Relaxed surfaces of BaSrDy4O8 (Pmc21)

Miller indices refer to the conventional cell with roughly a = 3.5 Å, b = 12.1 Å, c = 10.3 Å. A slab's termination, or an adsorbate's site, needn't be the most stable one. Unless it was free, the lattice is the bulk crystal's, which may come from another functional.

A (010) slab (2 Ba, 8 Dy, 16 O and 2 Sr atoms), relaxed in r2SCAN:
28
Lattice="3.4301 0 0 0 10.2366 0 0 0 27.02" pbc="T T F"
O 0 2.615 8.19
Ba 0 4.964 8.755
O 1.715 9.825 8.88
Dy 1.715 1.765 9.21
Dy 0 8.601 9.343
O 1.715 6.96 9.466
O 1.715 3.873 10.42
O 0 1.306 10.901
O 0 8.416 11.459
Dy 1.715 6.84 11.848
Dy 0 3.309 11.928
Sr 1.715 0.035 12.28
O 0 5.533 12.591
O 1.715 2.725 13.208
O 1.715 7.843 13.812
O 0 0.414 14.429
Sr 1.715 5.153 14.74
Dy 0 8.427 15.092
Dy 1.715 1.722 15.172
O 0 3.297 15.561
O 0 6.425 16.119
O 1.715 8.992 16.6
O 1.715 1.842 17.554
Dy 0 3.482 17.677
Dy 1.715 6.883 17.81
O 1.715 4.706 18.14
Ba 0 10.082 18.265
O 0 7.734 18.829

A (010) slab (2 Ba, 8 Dy, 16 O and 2 Sr atoms), relaxed in r2SCAN:
28
Lattice="3.4301 0 0 0 10.2366 0 0 0 27.025" pbc="T T F"
O 1.715 7.52 8.173
O 0 0.435 8.89
Sr 1.715 5.321 8.946
Dy 0 8.432 9.135
Dy 1.715 1.749 9.169
O 0 3.407 9.265
O 0 6.328 10.449
O 1.715 8.849 10.805
O 1.715 1.986 11.274
Dy 0 3.484 11.765
Dy 1.715 6.946 11.938
Ba 0 0.023 12.198
O 1.715 4.737 12.504
O 0 7.548 13.267
O 0 2.429 13.758
O 1.715 9.855 14.521
Ba 0 5.141 14.827
Dy 1.715 1.827 15.087
Dy 0 8.602 15.26
O 1.715 7.104 15.751
O 1.715 3.731 16.22
O 0 1.21 16.576
O 0 8.525 17.76
Dy 0 3.313 17.89
Dy 1.715 6.867 17.856
Sr 1.715 0.203 18.079
O 0 5.554 18.135
O 1.715 2.402 18.852

A (001) slab (4 Ba, 16 Dy, 32 O and 4 Sr atoms), relaxed in r2SCAN with the first 24 atoms held:
56
Lattice="6.8603 0 0 0 12.0257 0 0 0 26.0957" pbc="T T F"
Dy 0 1.719 11.272
Dy 3.43 1.719 11.272
O 0 3.975 11.266
O 3.43 3.975 11.266
Dy 0 7.66 11.273
Dy 3.43 7.66 11.273
O 1.715 9.202 11.696
O 5.145 9.202 11.696
O 1.715 1.075 12.639
O 5.145 1.075 12.639
Ba 0 10.824 13.018
Ba 3.43 10.824 13.018
Sr 1.715 4.795 13.077
Sr 5.145 4.795 13.077
O 0 6.935 13.448
O 3.43 6.935 13.448
O 0 3.283 14.343
O 3.43 3.283 14.343
Dy 1.715 1.726 14.803
Dy 5.145 1.726 14.803
Dy 1.715 7.63 14.839
Dy 5.145 7.63 14.839
O 1.715 9.875 14.899
O 5.145 9.875 14.899
Ba 6.745 1.933 7.929
Sr 1.968 7.137 8.234
O 0.009 4.316 8.304
O 3.295 5.169 8.481
O 0.125 8.866 9.242
O 3.339 8.878 9.215
Dy 1.71 4.306 9.749
Dy 5.07 4.532 9.654
O 1.645 2.075 9.765
O 5.18 2.215 9.768
Dy 5.151 10.183 9.771
Dy 1.72 10.342 9.861
O 6.799 11.624 10.227
O 3.498 11.532 10.445
O 1.693 6.471 10.571
O 5.15 6.378 10.889
O 6.857 0.407 15.242
O 3.446 0.469 15.486
O 1.657 5.5 15.573
O 5.208 5.617 15.863
Dy 3.426 4.365 16.2
Dy 0.001 4.216 16.286
O 3.508 8.019 16.366
O 6.818 8.147 16.357
Dy 3.424 10.266 16.361
Dy 0.061 10.495 16.454
O 5.043 2.901 16.802
O 1.803 2.913 16.852
O 1.832 11.101 17.639
O 5.128 10.276 17.812
Ba 3.202 1.098 18.037
Sr 5.232 7.98 18.021

A (023) slab (8 Ba, 32 Dy, 64 O and 8 Sr atoms), relaxed in r2SCAN with the first 44 atoms held:
112
Lattice="3.4301 0 0 0 41.4814 0 0 0 27.4648" pbc="T T F"
O 1.715 20.331 11.766
Ba 0 22.394 12.116
Dy 0 39.583 12.123
Sr 1.715 1.668 12.175
O 1.715 17.385 12.227
Dy 0 18.78 12.159
Dy 1.715 25.821 12.223
Dy 1.715 5.003 12.308
Dy 0 8.096 12.336
Dy 0 28.9 12.301
O 0 37.259 12.327
Ba 0 11.498 12.414
Dy 1.715 15.175 12.42
Dy 1.715 35.803 12.443
Sr 1.715 32.283 12.457
O 0 34.222 12.811
O 1.715 9.331 13.207
O 0 6.132 13.444
O 0 24.974 13.413
O 1.715 27.768 13.431
O 1.715 13.252 13.581
O 1.715 39.698 13.629
O 0 30.604 13.835
O 0 0.977 14.022
O 0 15.572 13.972
O 1.715 3.704 14.106
O 1.715 22.496 14.22
O 0 19.223 14.409
O 1.715 35.842 14.734
Dy 0 13.613 15.09
Sr 1.715 17.179 15.143
Dy 0 34.291 15.127
Ba 0 37.905 15.083
O 1.715 32.897 15.195
Dy 1.715 41.332 15.191
Dy 0 2.93 15.269
O 0 11.289 15.294
Dy 1.715 20.514 15.276
Dy 0 23.607 15.304
Sr 1.715 6.313 15.424
Dy 1.715 9.833 15.411
Ba 0 27.01 15.381
Dy 1.715 30.687 15.388
O 0 8.252 15.779
O 0 11.5 8.324
O 1.715 14.705 8.499
O 1.715 25.335 8.466
O 1.715 32.996 8.491
O 0 40.094 8.484
O 0 29.555 8.725
O 1.715 4.876 8.926
Ba 0 6.734 9.193
Dy 0 13.587 9.18
Sr 1.715 27.719 9.166
O 1.715 1.914 9.267
Dy 0 3.24 9.296
Dy 1.715 10.612 9.311
O 0 21.81 9.323
Dy 0 24.339 9.305
Dy 1.715 30.914 9.319
Ba 0 37.675 9.406
Dy 1.715 41.039 9.402
Dy 0 33.908 9.474
Sr 1.715 16.748 9.614
Dy 1.715 20.448 9.581
O 0 18.783 9.749
O 1.715 35.457 10.126
O 0 9.372 10.358
O 1.715 12.361 10.546
O 0 32.078 10.591
O 1.715 39.125 10.673
O 0 15.229 10.912
O 1.715 23.985 10.896
O 0 26.779 10.932
O 0 0.099 11.101
O 1.715 6.981 11.226
O 1.715 29.662 11.193
O 0 3.745 11.415
O 1.715 24.759 16.282
O 0 40.507 16.337
O 0 21.671 16.367
O 1.715 1.961 16.549
O 0 4.844 16.526
O 1.715 28.718 16.476
O 1.715 13.617 16.596
O 0 31.149 16.845
O 0 16.526 16.896
O 1.715 37.996 17.103
O 1.715 19.483 17.289
O 0 34.562 17.519
O 1.715 9.769 17.786
Dy 0 8.145 17.943
Sr 1.715 32.484 17.988
Ba 0 11.984 18.056
Dy 0 29.248 18.149
Dy 1.715 4.463 18.153
O 1.715 6.801 18.19
Dy 0 18.227 18.218
Sr 1.715 22.087 18.184
Dy 1.715 36.158 18.207
Dy 1.715 15.278 18.295
O 0 26.768 18.322
Dy 0 39.163 18.283
Dy 1.715 25.405 18.373
Ba 0 0.991 18.52
O 0 23.752 18.711
O 1.715 40.468 18.922
O 0 14.192 19.029
O 1.715 30.234 19.025
O 0 3.534 19.055
O 1.715 17.301 19.183
O 0 37.08 19.157
